Relaxed crystal structures

Nb2Fe3Zn (P63/mmc), relaxed in r2SCAN:
{"group": "P6_3/mmc", "cell": {"a": 4.857, "c": 8.087}, "sites": [["Nb", "4f", "1/3", "2/3", 0.0619], ["Zn", "2a", 0, 0, 0], ["Fe", "6h", 0.8293, 0.6586, 0.25]]}

Nb2Fe3Sn (P63/mmc), relaxed in r2SCAN:
{"group": "P6_3/mmc", "cell": {"a": 4.978, "c": 8.507}, "sites": [["Nb", "4f", "1/3", "2/3", 0.0657], ["Sn", "2a", 0, 0, 0], ["Fe", "6h", 0.8243, 0.6486, 0.25]]}

Nb2Mn3Sn (P63/mmc), relaxed in PBEsol:
{"group": "P6_3/mmc", "cell": {"a": 4.952, "c": 8.202}, "sites": [["Nb", "4f", "1/3", "2/3", 0.0697], ["Sn", "2a", 0, 0, 0], ["Mn", "6h", 0.8172, 0.6344, 0.25]]}

Nb4Fe7Sn (P-3m1), relaxed in PBEsol:
{"group": "P-3m1", "cell": {"a": 4.804, "c": 8.027}, "sites": [["Nb", "2d", "1/3", "2/3", 0.0827], ["Nb", "2d", "1/3", "2/3", 0.4417], ["Sn", "1a", 0, 0, 0], ["Fe", "1b", 0, 0, 0.5], ["Fe", "6i", 0.8265, 0.1735, 0.2631]]}

Nb2Mn3Zn (P63/mmc), relaxed in r2SCAN:
{"group": "P6_3/mmc", "cell": {"a": 5.013, "c": 8.185}, "sites": [["Nb", "4f", "1/3", "2/3", 0.0646], ["Zn", "2a", 0, 0, 0], ["Mn", "6h", 0.8289, 0.6578, 0.25]]}

Nb2Mn3Ga (P63/mmc), relaxed in r2SCAN:
{"group": "P6_3/mmc", "cell": {"a": 4.978, "c": 8.23}, "sites": [["Nb", "4f", "1/3", "2/3", 0.0651], ["Ga", "2a", 0, 0, 0], ["Mn", "6h", 0.8283, 0.6566, 0.25]]}

Nb4Mn6AuGa (P-3m1), relaxed in r2SCAN:
{"group": "P-3m1", "cell": {"a": 5.059, "c": 8.305}, "sites": [["Nb", "2d", "1/3", "2/3", 0.0646], ["Nb", "2d", "1/3", "2/3", 0.4372], ["Au", "1a", 0, 0, 0], ["Ga", "1b", 0, 0, 0.5], ["Mn", "6i", 0.827, 0.173, 0.2535]]}

Nb4Mn6ZnGa (P-3m1), relaxed in r2SCAN:
{"group": "P-3m1", "cell": {"a": 4.997, "c": 8.216}, "sites": [["Nb", "2d", "1/3", "2/3", 0.0657], ["Nb", "2d", "1/3", "2/3", 0.4359], ["Zn", "1a", 0, 0, 0], ["Ga", "1b", 0, 0, 0.5], ["Mn", "6i", 0.8286, 0.1714, 0.2486]]}

Nb4Mn6ZnGa (P-3m1), relaxed in PBEsol:
{"group": "P-3m1", "cell": {"a": 4.775, "c": 8.004}, "sites": [["Nb", "2d", "1/3", "2/3", 0.0659], ["Nb", "2d", "1/3", "2/3", 0.4328], ["Zn", "1a", 0, 0, 0], ["Ga", "1b", 0, 0, 0.5], ["Mn", "6i", 0.8251, 0.1749, 0.2495]]}

Nb4Mn6ZnAl (P-3m1), relaxed in r2SCAN:
{"group": "P-3m1", "cell": {"a": 4.991, "c": 8.241}, "sites": [["Nb", "2d", "1/3", "2/3", 0.0656], ["Nb", "2d", "1/3", "2/3", 0.436], ["Zn", "1a", 0, 0, 0], ["Al", "1b", 0, 0, 0.5], ["Mn", "6i", 0.8286, 0.1714, 0.2482]]}
